Relaxed point defects in Ti4GeC3 (P63/mmc)

Each is one defect in a periodic cell, named by the atoms that it adds and removes. Nearby atoms may have rearranged, and its site needn't be the most stable one. Unless it was free, the lattice is the bulk crystal's, which may come from another functional.

One interstitial H atom (C6Ge2HTi8), relaxed in r2SCAN with the lattice free:
17
Lattice="1.5445 2.6751 0 1.5445 -2.6751 0 0 0 -22.8192" pbc="T T T"
Ti 1.536 -0.918 -21.637
C 1.536 0.865 -20.321
Ti 1.536 2.649 -19.228
Ge 1.536 -0.918 -17.211
H 1.536 0.865 -15.983
Ti 1.536 2.649 -15.062
C 1.536 0.865 -13.872
Ti 1.536 -0.918 -12.621
C 1.536 2.649 -11.386
Ti 1.536 0.865 -10.191
C 1.536 -0.918 -8.86
Ti 1.536 2.649 -7.78
Ge 1.536 0.865 -5.712
Ti 1.536 2.649 -3.635
C 1.536 -0.918 -2.559
Ti 1.536 0.865 -1.228
C 1.536 2.649 -0.028
